Relaxed surfaces of Hf3HgC2 (P63/mmc)

Miller indices refer to the conventional cell with roughly a = 3.3 Å, c = 19.8 Å. A slab's termination, or an adsorbate's site, needn't be the most stable one. Unless it was free, the lattice is the bulk crystal's, which may come from another functional.

A (1 0 -1 15) slab (36 C, 54 Hf and 18 Hg atoms), relaxed in r2SCAN with the first 63 atoms held:
108
Lattice="3.3031 0 0 1.6516 47.2918 0 0 0 30.046" pbc="T T F"
C 1.652 46.417 11.765
Hf 1.652 25.517 12.022
C 1.652 4.618 12.279
Hg 1.652 13.046 12.323
Hf 1.652 42.466 12.311
Hf 3.303 18.388 12.511
C 1.652 27.831 12.479
Hf 1.652 0.574 12.624
Hf 1.652 30.052 12.736
C 3.303 20.608 12.768
Hf 3.303 5.973 12.936
Hg 3.303 35.394 12.924
C 3.303 43.821 12.968
Hf 3.303 22.922 13.225
C 3.303 2.022 13.482
Hg 3.303 10.45 13.526
Hf 3.303 39.871 13.514
Hf 1.652 15.792 13.714
C 3.303 25.236 13.682
Hf 1.652 45.27 13.826
Hf 3.303 27.456 13.938
C 1.652 18.013 13.97
Hf 1.652 3.378 14.139
Hg 1.652 32.798 14.127
C 1.652 41.226 14.171
Hf 1.652 20.326 14.428
Hg 1.652 7.855 14.728
Hf 1.652 37.275 14.716
C 3.303 46.719 14.684
Hf 3.303 13.197 14.917
C 1.652 22.64 14.885
Hf 3.303 42.675 15.029
Hf 1.652 24.861 15.141
C 3.303 15.417 15.173
Hf 3.303 0.782 15.342
Hg 3.303 30.203 15.33
C 3.303 38.631 15.374
Hf 3.303 17.731 15.63
Hg 3.303 5.259 15.931
Hf 3.303 34.68 15.919
C 1.652 44.123 15.887
Hf 1.652 10.601 16.12
C 3.303 20.045 16.088
Hf 1.652 40.079 16.232
Hf 3.303 22.265 16.344
C 1.652 12.822 16.376
Hg 1.652 27.607 16.532
Hf 3.303 45.479 16.544
C 1.652 36.035 16.576
Hf 1.652 15.136 16.833
Hg 1.652 2.664 17.134
Hf 1.652 32.084 17.122
C 3.303 41.528 17.09
Hf 3.303 8.006 17.322
C 1.652 17.449 17.29
Hf 3.303 37.484 17.434
Hf 1.652 19.67 17.547
C 3.303 10.226 17.579
Hg 3.303 25.012 17.735
Hf 1.652 42.883 17.747
C 3.303 33.44 17.779
Hf 3.303 12.54 18.036
C 1.652 38.932 18.293
Hf 3.303 5.613 7.587
C 1.652 6.929 8.194
Hf 1.652 2.996 8.722
Hf 1.652 25.99 9.003
Hf 3.303 8.286 9.148
C 3.303 4.323 9.37
Hf 3.303 0.365 9.927
C 1.652 9.819 9.895
Hf 3.303 23.568 10.113
Hf 1.652 5.762 10.264
C 3.303 25.789 10.373
C 1.652 1.718 10.535
Hf 3.303 11.059 10.612
Hf 3.303 28.105 10.9
C 3.303 7.209 11.086
Hf 3.303 45.067 11.134
Hf 1.652 20.973 11.336
Hf 3.303 3.178 11.429
C 3.303 30.109 11.496
C 1.652 23.16 11.556
Hf 1.652 8.546 11.798
Hg 3.303 0.017 18.279
C 3.303 14.861 18.485
Hf 1.652 34.946 18.527
Hf 1.652 5.301 18.729
Hf 3.303 17.075 18.73
C 1.652 7.648 18.807
Hg 1.652 22.404 18.865
Hf 3.303 40.271 18.917
Hf 1.652 9.971 19.221
C 3.303 36.284 19.493
Hg 3.303 44.658 19.508
C 1.652 12.296 19.695
C 3.303 5.352 19.945
Hf 1.652 14.487 19.924
Hg 3.303 19.78 20.078
Hf 1.652 37.59 20.102
Hf 3.303 7.405 20.375
Hg 1.652 42.117 20.66
C 3.303 9.702 20.9
Hf 3.303 11.924 21.164
Hg 1.652 17.296 21.256
Hg 3.303 39.456 21.807
Hf 1.652 9.519 22.27
Hg 3.303 14.812 22.335

A (1 0 -1 16) slab (36 C, 54 Hf and 18 Hg atoms), relaxed in r2SCAN with the first 68 atoms held:
108
Lattice="3.3031 0 0 0 49.9017 0 0 0 29.9432" pbc="T T F"
Hg 0 11.189 11.742
Hf 0 23.665 11.742
Hg 0 36.14 11.742
Hf 0 48.616 11.742
C 0 19.614 11.989
Hf 1.652 41.476 12.059
C 0 1.016 12.255
Hf 0 15.651 12.439
C 1.652 43.69 12.369
Hf 0 3.23 12.565
C 1.652 25.092 12.635
Hg 1.652 8.566 12.882
Hf 1.652 21.041 12.882
Hg 1.652 33.517 12.882
Hf 1.652 45.992 12.882
C 1.652 16.99 13.129
Hf 0 38.853 13.199
Hf 0 26.432 13.325
C 1.652 48.294 13.395
C 0 41.066 13.509
Hf 1.652 13.027 13.579
Hf 1.652 0.606 13.705
C 0 22.469 13.775
Hg 0 5.942 14.022
Hf 0 18.418 14.022
Hg 0 30.893 14.022
Hf 0 43.368 14.022
C 0 14.366 14.269
Hf 1.652 36.229 14.339
Hf 1.652 23.808 14.464
C 0 45.67 14.535
C 1.652 38.443 14.649
Hf 0 10.403 14.719
Hf 0 47.884 14.844
C 1.652 19.845 14.915
Hg 1.652 3.318 15.162
Hf 1.652 15.794 15.162
Hg 1.652 28.269 15.162
Hf 1.652 40.745 15.162
C 1.652 11.743 15.409
Hf 0 33.605 15.479
Hf 0 21.184 15.604
C 1.652 43.047 15.674
C 0 35.819 15.788
Hf 1.652 7.78 15.859
Hf 1.652 45.261 15.984
C 0 17.221 16.054
Hg 0 0.695 16.301
Hf 0 13.17 16.301
Hg 0 25.646 16.301
Hf 0 38.121 16.301
C 0 9.119 16.548
Hf 1.652 30.982 16.619
Hf 1.652 18.561 16.744
C 0 40.423 16.814
C 1.652 33.195 16.928
Hf 0 5.156 16.998
Hf 0 42.637 17.124
C 1.652 14.598 17.194
Hf 1.652 10.547 17.441
Hg 1.652 23.022 17.441
Hf 1.652 35.497 17.441
Hg 1.652 47.973 17.441
C 1.652 6.495 17.688
Hf 0 15.937 17.884
C 1.652 37.799 17.954
Hf 1.652 2.532 18.138
C 0 30.572 18.068
Hf 1.652 1.779 7.565
Hg 1.652 43.961 8.498
Hf 0 49.323 8.623
C 0 1.622 8.965
Hf 0 3.892 9.532
Hg 0 16.436 9.626
Hg 0 41.316 9.564
Hf 1.652 46.712 9.807
C 0 5.937 10
C 1.652 48.885 10.088
Hf 0 20.955 10.222
Hf 1.652 1.308 10.615
Hg 1.652 13.8 10.68
Hg 1.652 38.756 10.674
C 1.652 22.286 10.81
Hf 0 44.102 10.938
C 1.652 3.622 11.087
Hf 1.652 5.965 11.217
C 0 46.319 11.231
Hf 1.652 18.323 11.316
Hf 1.652 39.995 18.234
C 0 11.974 18.346
Hg 0 45.419 18.44
Hf 0 32.734 18.541
Hf 0 7.914 18.573
C 0 3.873 18.837
Hf 1.652 13.311 19
C 0 35.126 19.061
Hf 0 0 19.232
Hf 0 37.347 19.393
C 1.652 9.352 19.502
Hf 1.652 5.3 19.684
C 1.652 1.217 19.995
Hf 0 10.689 20.146
Hf 1.652 34.817 20.406
C 0 6.722 20.606
Hf 0 2.75 20.763
Hf 1.652 8.033 21.285
C 1.652 4.092 21.736
Hf 0 5.398 22.366

A (1 0 -1 13) slab (32 C, 48 Hf and 16 Hg atoms), relaxed in r2SCAN with the first 54 atoms held:
96
Lattice="3.3031 0 0 1.6516 42.1696 0 0 0 29.6204" pbc="T T F"
C 1.652 17.971 11.9
Hf 1.652 41.812 12
C 3.303 23.484 12.1
C 3.303 1.979 12.325
Hg 1.652 9.554 12.337
Hf 3.303 4.21 12.454
Hf 1.652 14.057 12.67
Hf 3.303 19.466 12.675
Hf 1.652 24.875 12.679
Hf 3.303 34.722 12.895
Hg 1.652 29.378 13.012
C 3.303 36.953 13.024
C 3.303 15.448 13.249
Hf 3.303 39.289 13.349
C 1.652 20.961 13.449
Hg 3.303 7.032 13.686
C 3.303 41.626 13.674
Hf 1.652 1.688 13.803
Hf 3.303 11.535 14.019
Hf 1.652 16.943 14.023
Hf 3.303 22.352 14.028
Hf 1.652 32.199 14.244
Hg 3.303 26.855 14.361
C 1.652 34.431 14.373
C 1.652 12.926 14.598
Hf 1.652 36.767 14.698
C 3.303 18.439 14.798
Hg 1.652 4.509 15.035
C 1.652 39.103 15.022
Hf 1.652 41.335 15.152
Hf 1.652 9.012 15.368
Hf 3.303 14.421 15.372
Hf 1.652 19.829 15.376
Hf 3.303 29.677 15.593
Hg 1.652 24.333 15.709
C 3.303 31.908 15.722
C 3.303 10.403 15.947
Hf 3.303 34.244 16.047
C 1.652 15.916 16.146
Hg 3.303 1.986 16.384
C 3.303 36.58 16.371
Hf 3.303 38.812 16.5
Hf 3.303 6.49 16.717
Hf 1.652 11.898 16.721
Hf 3.303 17.307 16.725
Hf 1.652 27.154 16.942
Hg 3.303 21.81 17.058
C 1.652 29.386 17.071
C 1.652 7.88 17.296
Hf 1.652 31.722 17.395
C 3.303 13.393 17.495
C 1.652 34.058 17.72
Hg 3.303 41.633 17.733
Hf 1.652 36.289 17.849
Hf 1.652 2.413 7.597
Hg 1.652 39.294 7.842
Hf 3.303 0.078 8.842
C 3.303 2.312 8.979
Hg 3.303 36.87 9.06
Hf 3.303 4.635 9.37
C 3.303 6.709 9.687
Hg 1.652 14.636 9.795
Hf 1.652 19.159 10.035
Hf 3.303 39.764 10.226
C 3.303 41.963 10.33
Hg 1.652 34.463 10.363
C 3.303 20.513 10.548
Hf 1.652 2.141 10.668
Hf 1.652 6.827 10.898
C 1.652 4.482 10.95
Hg 3.303 12.063 11.064
Hf 3.303 16.628 11.336
Hf 1.652 21.93 11.44
Hf 1.652 37.248 11.563
Hg 3.303 31.982 11.692
C 1.652 39.469 11.683
Hf 1.652 3.976 18.002
Hf 3.303 9.367 18.061
Hf 1.652 14.776 18.056
C 3.303 27.159 18.181
C 3.303 5.358 18.633
Hf 3.303 29.191 18.67
C 1.652 10.874 18.871
Hg 1.652 39.165 18.939
C 3.303 31.54 19.058
Hf 3.303 33.763 19.188
Hf 3.303 1.533 19.334
Hf 1.652 6.848 19.372
Hf 3.303 12.257 19.404
C 1.652 2.815 19.977
C 3.303 8.338 20.183
Hf 1.652 31.388 20.441
Hf 3.303 4.39 20.63
Hf 1.652 9.7 20.754
C 1.652 5.8 21.504
Hf 3.303 7.151 22.036

A (1 0 -1 11) slab (28 C, 42 Hf and 14 Hg atoms), relaxed in r2SCAN with the first 56 atoms held:
84
Lattice="3.3031 0 0 1.6516 37.2222 0 0 0 30.5239" pbc="T T F"
Hf 1.652 14.9 11.83
C 1.652 21.842 12.105
Hf 1.652 33.108 12.084
C 1.652 35.343 12.051
Hf 3.303 0.474 12.206
C 3.303 16.329 12.306
C 3.303 2.828 12.36
Hf 3.303 23.271 12.582
Hg 3.303 27.786 12.588
Hf 1.652 17.876 12.97
Hg 3.303 7.966 13.352
Hf 3.303 12.482 13.358
C 3.303 19.424 13.634
Hf 3.303 30.69 13.612
C 3.303 32.925 13.579
Hf 3.303 35.278 13.734
C 1.652 13.911 13.834
C 1.652 0.41 13.888
Hf 1.652 2.645 13.855
Hf 1.652 20.853 14.11
Hg 1.652 25.368 14.116
Hf 3.303 15.458 14.498
Hg 1.652 5.548 14.88
Hf 1.652 10.063 14.886
Hf 1.652 28.272 15.14
C 1.652 30.507 15.108
C 1.652 17.006 15.162
Hf 1.652 32.86 15.262
Hf 3.303 0.226 15.383
C 3.303 11.493 15.362
C 1.652 35.214 15.416
Hf 3.303 18.435 15.638
Hg 3.303 22.95 15.644
Hf 1.652 13.04 16.026
Hg 3.303 3.13 16.408
Hf 3.303 7.645 16.414
C 3.303 28.088 16.636
C 3.303 14.587 16.69
Hf 3.303 25.853 16.669
Hf 3.303 30.442 16.79
C 1.652 9.074 16.89
C 3.303 32.795 16.944
Hf 3.303 35.03 16.912
Hf 1.652 16.016 17.166
Hg 1.652 20.532 17.172
Hf 3.303 10.622 17.554
Hg 1.652 0.712 17.936
Hf 1.652 5.227 17.942
C 1.652 12.169 18.218
C 1.652 25.67 18.164
Hf 1.652 28.024 18.318
C 3.303 6.656 18.418
Hf 1.652 32.612 18.44
C 1.652 30.377 18.473
Hf 3.303 13.598 18.694
Hg 3.303 18.114 18.7
Hf 1.652 2.933 7.739
Hf 1.652 19.794 8.852
Hf 3.303 0.695 9.026
C 3.303 3.033 9.092
C 3.303 21.181 9.267
Hf 1.652 22.647 10.028
Hf 3.303 17.345 10.324
C 1.652 0.525 10.568
C 3.303 24.272 10.566
Hf 3.303 35.542 10.566
Hf 1.652 2.756 10.766
C 1.652 18.749 10.784
Hf 1.652 25.599 11.129
Hf 3.303 20.295 11.486
Hf 1.652 8.246 18.965
Hg 1.652 35.433 19.436
C 3.303 9.699 19.748
Hf 3.303 25.72 19.751
C 3.303 27.944 19.973
Hf 3.303 30.162 19.959
Hg 1.652 15.665 20.148
Hf 1.652 11.072 20.185
Hg 3.303 33.137 20.906
C 1.652 25.431 21.434
Hf 1.652 27.767 21.511
Hg 3.303 13.119 21.659
Hg 1.652 30.775 22.315
Hf 3.303 25.513 22.785

A (1 0 -1 10) slab (28 C, 42 Hf and 14 Hg atoms), relaxed in r2SCAN with the first 52 atoms held:
84
Lattice="3.3031 0 0 0 34.8375 0 0 0 31.1672" pbc="T T F"
Hf 0 0.977 12.318
Hf 1.652 18.395 12.318
C 0 33.456 12.267
C 0 3.335 12.369
Hf 0 31.225 12.398
Hf 0 13.023 12.942
C 0 19.97 12.913
Hg 0 8.512 13.135
Hg 1.652 25.93 13.135
Hf 1.652 21.419 13.327
C 1.652 14.472 13.356
Hf 1.652 3.217 13.871
C 1.652 31.107 13.9
C 1.652 0.986 14.002
Hf 0 16.047 13.951
Hf 1.652 28.876 14.031
Hf 1.652 33.465 13.951
C 1.652 17.622 14.546
Hf 1.652 10.674 14.575
Hg 1.652 6.163 14.767
Hg 0 23.581 14.767
C 0 12.123 14.988
Hf 0 19.07 14.959
Hf 0 0.868 15.504
C 0 28.758 15.533
Hf 1.652 13.698 15.584
Hf 0 31.116 15.584
C 0 33.474 15.635
Hf 0 26.527 15.663
Hf 0 8.325 16.208
C 0 15.273 16.179
Hg 0 3.814 16.4
Hg 1.652 21.233 16.4
C 1.652 9.774 16.621
Hf 1.652 16.721 16.592
Hf 1.652 33.357 17.136
Hf 0 11.349 17.216
C 1.652 26.41 17.165
Hf 1.652 28.768 17.216
Hf 1.652 24.178 17.296
C 1.652 31.125 17.267
Hf 1.652 5.976 17.84
C 1.652 12.924 17.812
Hg 1.652 1.465 18.033
Hg 0 18.884 18.033
Hf 0 14.372 18.225
C 0 7.425 18.254
Hf 1.652 9 18.849
C 0 24.061 18.798
Hf 0 26.419 18.849
Hf 0 31.008 18.769
C 0 28.777 18.9
Hf 1.652 3.245 7.75
Hf 1.652 20.142 8.122
C 0 21.547 8.496
Hf 0 1.068 9.128
C 0 3.402 9.098
Hf 1.652 23.043 9.202
Hf 0 17.76 9.687
C 0 24.679 9.676
C 1.652 19.175 10.096
Hf 1.652 26.03 10.159
C 1.652 0.962 10.681
Hf 0 20.746 10.735
Hf 1.652 3.198 10.782
Hf 1.652 33.599 10.775
Hf 1.652 15.368 11.323
C 1.652 22.311 11.297
Hg 0 28.329 11.379
C 0 16.807 11.692
Hf 0 23.761 11.769
C 0 10.503 19.492
Hg 1.652 16.489 19.593
Hg 0 33.872 19.643
Hf 1.652 11.916 19.831
Hf 1.652 24.181 20.385
Hf 1.652 28.626 20.396
C 1.652 26.413 20.506
Hg 0 14.016 21.211
Hg 1.652 31.646 21.207
C 0 23.968 22.077
Hf 0 26.306 22.051
Hg 0 29.341 22.723
Hf 1.652 24.113 23.424

A (1 0 -1 11) slab (28 C, 42 Hf and 14 Hg atoms), relaxed in r2SCAN with the first 47 atoms held:
84
Lattice="3.3031 0 0 1.6516 37.2222 0 0 0 29.2505" pbc="T T F"
Hf 1.652 0.391 12.084
Hg 3.303 33.097 12.078
Hf 1.652 18.599 12.339
C 1.652 20.834 12.306
C 1.652 7.333 12.36
Hf 1.652 23.187 12.46
C 3.303 1.82 12.561
C 1.652 25.541 12.615
Hf 1.652 27.776 12.582
Hf 3.303 8.762 12.837
Hg 3.303 13.277 12.842
Hf 1.652 3.367 13.225
Hg 1.652 30.679 13.607
Hf 1.652 35.195 13.612
C 3.303 18.416 13.834
C 3.303 4.914 13.888
Hf 3.303 16.18 13.867
Hf 3.303 20.769 13.989
C 3.303 23.122 14.143
Hf 3.303 25.358 14.11
C 3.303 36.624 14.089
Hf 1.652 6.343 14.365
Hg 1.652 10.859 14.371
Hf 3.303 0.949 14.753
Hg 3.303 28.261 15.135
Hf 3.303 32.776 15.14
C 1.652 2.496 15.416
Hf 1.652 13.762 15.395
C 1.652 15.997 15.362
Hf 1.652 18.351 15.517
Hf 1.652 22.939 15.638
C 1.652 34.205 15.617
C 1.652 20.704 15.671
Hf 3.303 3.925 15.893
Hg 3.303 8.441 15.899
Hf 3.303 35.753 16.281
Hg 1.652 25.843 16.663
Hf 1.652 30.358 16.669
C 3.303 0.078 16.944
Hf 3.303 11.344 16.923
C 3.303 13.579 16.89
Hf 3.303 15.933 17.045
C 3.303 31.787 17.145
C 3.303 18.286 17.199
Hf 3.303 20.521 17.166
Hf 1.652 1.507 17.421
Hg 1.652 6.022 17.427
Hf 3.303 7.715 7.579
C 1.652 9.098 8.009
Hg 1.652 20.576 8.424
Hf 3.303 10.569 8.779
Hf 1.652 5.267 9.047
C 1.652 12.184 9.312
Hf 1.652 23.414 9.364
C 3.303 6.667 9.516
Hf 3.303 13.511 9.861
Hg 3.303 18.112 9.859
Hf 1.652 8.209 10.214
Hf 3.303 2.813 10.573
C 3.303 9.752 10.844
Hf 3.303 20.999 10.838
C 3.303 23.229 10.753
C 1.652 4.232 11.009
Hf 3.303 25.633 10.996
Hg 1.652 15.717 11.202
C 3.303 27.692 11.349
Hf 1.652 11.174 11.37
Hf 3.303 5.796 11.706
Hf 1.652 33.381 17.69
Hg 3.303 23.345 18.17
C 1.652 11.183 18.443
C 3.303 34.866 18.47
Hf 1.652 8.859 18.647
Hf 1.652 13.539 18.553
C 1.652 15.901 18.721
Hf 1.652 18.098 18.672
Hf 1.652 36.245 18.889
Hg 1.652 21.064 19.65
C 3.303 9.05 19.852
Hf 3.303 11.141 20.029
Hf 3.303 15.723 20.229
C 3.303 13.483 20.251
Hg 3.303 18.743 21.019
Hf 1.652 13.492 21.637

A (10-14) slab (20 C, 30 Hf and 10 Hg atoms), relaxed in r2SCAN with the first 36 atoms held:
60
Lattice="3.3031 0 0 0 22.941 0 0 0 30.7709" pbc="T T F"
C 0 7.917 11.945
Hf 1.652 3.074 12.459
Hf 0 20.399 12.527
C 1.652 18.912 12.772
Hg 1.652 0.028 12.906
Hf 0 5.763 12.906
Hg 1.652 11.499 12.906
Hf 0 17.234 12.906
C 1.652 15.556 13.04
Hf 0 14.069 13.285
Hf 1.652 8.453 13.353
C 0 3.609 13.867
C 1.652 6.491 14.425
Hf 0 1.647 14.938
Hf 1.652 18.972 15.006
C 0 17.485 15.251
Hf 1.652 4.337 15.385
Hg 0 10.072 15.385
Hf 1.652 15.807 15.385
Hg 0 21.542 15.385
C 0 14.129 15.52
Hf 0 7.026 15.833
Hf 1.652 12.642 15.765
C 1.652 2.183 16.346
C 0 5.064 16.904
Hf 1.652 0.221 17.417
Hf 0 17.545 17.486
C 1.652 16.059 17.73
Hf 0 2.91 17.865
Hg 1.652 8.645 17.865
Hf 0 14.38 17.865
Hg 1.652 20.116 17.865
C 1.652 12.702 17.999
Hf 0 11.216 18.244
Hf 1.652 5.599 18.312
C 0 0.756 18.826
Hf 0 0.288 7.695
Hf 1.652 5.835 7.747
Hg 1.652 2.839 7.781
C 1.652 21.794 7.813
C 1.652 18.452 8.1
Hf 0 20.114 8.095
Hf 0 17.022 8.358
C 0 6.532 8.903
Hf 0 4.465 9.995
Hf 1.652 21.86 10.106
C 0 20.35 10.301
Hg 0 1.485 10.418
Hf 1.652 18.692 10.459
Hf 1.652 7.109 10.553
C 0 16.993 10.564
Hf 1.652 15.536 10.801
C 1.652 5.047 11.412
C 1.652 3.61 19.35
Hf 1.652 1.552 20.208
Hg 0 7.245 20.236
Hf 0 4.21 20.769
C 0 2.107 21.843
Hg 1.652 5.766 22.677
Hf 1.652 2.777 23.014

A (10-19) slab (24 C, 36 Hf and 12 Hg atoms), relaxed in r2SCAN with the first 40 atoms held:
72
Lattice="3.3031 0 0 1.6516 32.5296 0 0 0 29.4066" pbc="T T F"
Hf 3.303 7.626 11.853
Hg 3.303 15.192 12.29
C 1.652 9.229 12.368
Hf 3.303 27.339 12.417
Hf 1.652 2.292 12.746
Hf 3.303 10.696 12.708
Hf 3.303 22.759 12.727
C 3.303 25.116 12.659
C 3.303 20.401 12.794
Hf 3.303 18.179 13.037
C 3.303 3.759 13.086
Hg 3.303 30.325 13.164
Hf 1.652 5.362 13.601
Hg 1.652 12.928 14.038
C 3.303 6.965 14.117
Hf 1.652 25.075 14.165
C 1.652 22.852 14.408
Hf 3.303 0.028 14.494
Hf 1.652 8.432 14.457
C 1.652 18.137 14.543
Hf 1.652 20.495 14.475
C 1.652 1.495 14.834
Hf 1.652 15.915 14.786
Hg 1.652 28.061 14.913
Hf 3.303 3.098 15.35
Hg 3.303 10.664 15.787
C 1.652 4.701 15.865
Hf 3.303 22.811 15.914
Hf 3.303 6.168 16.205
Hf 3.303 18.231 16.224
C 3.303 20.588 16.157
Hf 3.303 30.293 16.243
C 3.303 15.873 16.291
Hf 3.303 13.651 16.534
C 1.652 31.761 16.583
Hg 3.303 25.797 16.661
Hf 1.652 0.834 17.098
Hg 1.652 8.4 17.535
C 3.303 2.437 17.614
Hf 1.652 20.547 17.662
Hf 3.303 9.15 7.572
C 1.652 10.568 7.872
Hf 3.303 12.105 8.5
C 1.652 13.761 8.883
Hf 1.652 6.851 9.255
Hf 3.303 15.133 9.306
C 3.303 8.289 9.597
Hf 3.303 22.621 9.67
Hf 1.652 9.892 10.15
Hg 1.652 17.469 10.446
C 3.303 11.487 10.629
Hf 3.303 4.556 11.012
Hf 1.652 12.952 11.024
C 1.652 22.653 11.037
Hf 1.652 25.047 11.046
C 1.652 27.131 11.193
C 1.652 6.011 11.312
Hf 1.652 20.405 11.306
Hf 1.652 3.834 17.918
C 1.652 18.341 17.877
Hf 1.652 15.97 17.962
C 1.652 13.629 18.058
Hg 1.652 23.474 18.381
Hf 1.652 11.323 18.493
Hg 3.303 6.004 19.212
Hf 3.303 18.31 19.375
C 3.303 11.625 19.669
Hf 3.303 13.724 19.663
C 3.303 16.112 19.675
Hg 3.303 21.275 20.075
Hf 1.652 16.115 21.081
Hg 1.652 19.032 21.704

A (10-18) slab (24 C, 36 Hf and 12 Hg atoms), relaxed in r2SCAN with the first 34 atoms held:
72
Lattice="3.3031 0 0 0 30.3161 0 0 0 28.8104" pbc="T T F"
Hg 0 1.144 11.929
Hf 0 8.723 11.929
Hg 0 16.302 11.929
Hf 0 23.881 11.929
C 0 21.531 12.133
C 1.652 10.353 12.352
Hf 0 19.327 12.503
Hf 0 11.837 12.606
Hf 1.652 3.449 13.129
Hf 1.652 26.276 13.232
C 0 4.933 13.383
C 1.652 24.071 13.602
Hf 1.652 6.563 13.806
Hg 1.652 14.142 13.806
Hf 1.652 21.721 13.806
Hg 1.652 29.3 13.806
C 1.652 19.372 14.009
C 0 8.193 14.228
Hf 1.652 17.167 14.379
Hf 1.652 9.678 14.483
Hf 0 1.289 15.005
Hf 0 24.116 15.108
C 1.652 2.774 15.26
C 0 21.912 15.479
Hf 0 4.404 15.682
Hg 0 11.983 15.682
Hf 0 19.562 15.682
Hg 0 27.141 15.682
C 0 17.212 15.885
C 1.652 6.034 16.104
Hf 0 15.008 16.256
Hf 0 7.519 16.359
Hf 1.652 29.446 16.881
Hf 1.652 21.957 16.984
Hf 0 9.998 7.568
C 1.652 11.43 7.783
Hf 0 12.998 8.322
Hg 0 20.609 8.356
C 1.652 14.678 8.602
Hf 0 23.58 8.832
Hf 0 16.069 8.938
Hf 1.652 7.798 9.377
C 0 9.255 9.64
Hg 1.652 18.439 9.935
C 1.652 28.128 10.013
Hf 1.652 10.886 10.098
Hf 1.652 26.033 10.103
C 1.652 23.641 10.231
C 0 12.508 10.486
Hf 1.652 21.452 10.666
Hf 1.652 13.994 10.79
Hf 0 28.482 11.179
Hf 0 5.606 11.271
C 1.652 7.074 11.483
C 0 26.21 11.722
C 0 0.559 17.167
C 1.652 19.766 17.329
Hf 1.652 2.267 17.44
Hg 1.652 9.802 17.471
Hf 1.652 17.405 17.548
Hg 1.652 24.98 17.497
C 1.652 15.072 17.775
C 0 3.85 17.982
Hf 1.652 5.292 18.179
Hf 1.652 12.808 18.306
Hf 0 19.816 18.826
C 0 17.638 19.246
Hf 0 15.251 19.376
Hg 0 22.8 19.369
C 0 13.149 19.475
Hf 1.652 17.71 20.653
Hg 1.652 20.662 21.114

A (10-15) slab (20 C, 30 Hf and 10 Hg atoms), relaxed in r2SCAN with the first 37 atoms held:
60
Lattice="3.3031 0 0 1.6516 24.4936 0 0 0 30.8683" pbc="T T F"
C 3.303 5.831 11.778
Hf 3.303 22.669 12.144
C 1.652 17.799 12.165
Hf 3.303 19.482 12.201
C 1.652 21.166 12.237
Hf 3.303 16.295 12.258
Hf 3.303 3.77 12.645
C 1.652 8.64 12.625
Hg 3.303 0.695 12.782
Hf 1.652 6.4 13.362
Hg 3.303 12.106 13.943
C 1.652 4.16 14.1
Hf 3.303 9.03 14.08
C 3.303 16.129 14.487
Hf 1.652 17.812 14.523
Hf 1.652 20.999 14.467
Hf 1.652 14.625 14.58
C 3.303 19.495 14.56
C 3.303 6.97 14.947
Hf 1.652 2.1 14.967
Hg 3.303 23.518 15.104
Hf 3.303 4.73 15.684
Hg 1.652 10.436 16.265
C 3.303 2.49 16.422
Hf 1.652 7.36 16.402
C 1.652 14.458 16.809
Hf 3.303 16.141 16.846
Hf 3.303 19.328 16.789
Hf 3.303 12.955 16.902
C 1.652 17.825 16.882
Hf 3.303 0.429 17.289
C 1.652 5.3 17.269
Hg 1.652 21.847 17.426
Hf 1.652 3.059 18.007
Hg 3.303 8.765 18.587
C 1.652 0.819 18.744
Hf 3.303 5.69 18.724
C 1.652 21.184 7.543
C 3.303 0.044 7.598
Hf 1.652 1.483 7.623
Hf 3.303 19.734 7.662
Hf 3.303 22.836 7.706
Hg 3.303 4.015 7.955
Hf 3.303 7.002 8.229
C 1.652 7.573 9.453
Hf 1.652 18.01 9.932
C 3.303 19.486 9.85
Hf 1.652 21.181 9.916
C 3.303 22.849 9.926
Hf 1.652 24.371 9.884
Hf 1.652 5.4 10.323
Hg 1.652 2.396 10.452
Hf 3.303 7.976 11.152
C 3.303 3.605 19.545
Hf 3.303 1.467 20.199
Hg 1.652 7.093 20.828
Hf 1.652 4.046 21.02
C 1.652 1.86 21.88
Hg 3.303 5.432 23.044
Hf 3.303 2.412 23.115

A (10-17) slab (24 C, 36 Hf and 12 Hg atoms), relaxed in r2SCAN with the first 29 atoms held:
72
Lattice="3.3031 0 0 1.6516 28.2192 0 0 0 28.1015" pbc="T T F"
C 3.303 18.445 11.722
Hf 3.303 2.499 11.903
Hf 1.652 20.1 12.035
Hf 1.652 9.481 12.168
C 3.303 21.754 12.348
Hg 1.652 12.538 12.539
Hf 1.652 23.253 12.504
C 1.652 7.306 12.684
Hf 1.652 4.975 13.043
C 1.652 2.644 13.402
Hg 3.303 25.632 13.547
Hf 3.303 14.917 13.582
C 1.652 16.416 13.738
Hf 1.652 0.469 13.918
Hf 3.303 18.07 14.051
Hf 3.303 7.451 14.183
C 1.652 19.724 14.364
Hf 3.303 21.223 14.519
Hg 3.303 10.508 14.555
C 3.303 5.277 14.699
Hf 3.303 2.946 15.059
C 3.303 0.615 15.418
Hf 1.652 12.887 15.598
Hg 1.652 23.602 15.562
C 3.303 14.386 15.754
Hf 1.652 26.659 15.934
Hf 1.652 16.04 16.066
Hf 1.652 5.422 16.199
C 3.303 17.695 16.379
Hf 1.652 21.083 7.595
Hg 3.303 3.504 7.688
C 3.303 22.526 7.721
Hf 3.303 6.492 7.965
Hf 1.652 24.129 8.152
C 3.303 25.822 8.315
Hf 1.652 27.234 8.554
C 1.652 11.125 8.838
Hf 1.652 9.034 9.067
Hg 1.652 1.451 9.388
C 1.652 6.657 9.358
Hf 3.303 18.999 9.56
C 1.652 20.474 9.712
Hf 1.652 4.5 9.938
Hf 3.303 11.55 9.98
Hf 3.303 22.138 10.064
C 1.652 23.786 10.344
Hf 3.303 25.291 10.549
Hg 3.303 14.636 10.58
C 3.303 9.319 10.658
Hf 3.303 7.007 11.032
C 3.303 4.668 11.413
Hg 1.652 27.703 11.509
Hf 1.652 16.972 11.585
Hf 1.652 19.159 16.534
C 1.652 3.259 16.697
Hg 1.652 8.5 16.696
Hf 1.652 0.918 17.064
C 3.303 26.825 17.444
Hg 3.303 21.523 17.491
Hf 3.303 10.936 17.552
C 1.652 12.351 17.803
Hf 3.303 14.058 17.968
Hf 3.303 24.597 18.117
Hf 3.303 3.416 18.185
C 1.652 15.66 18.401
Hg 3.303 6.458 18.502
Hf 3.303 17.117 18.503
C 3.303 1.266 18.745
Hf 1.652 27.105 19.032
C 1.652 25.013 19.262
Hf 1.652 1.413 20.146
Hg 1.652 4.377 20.43
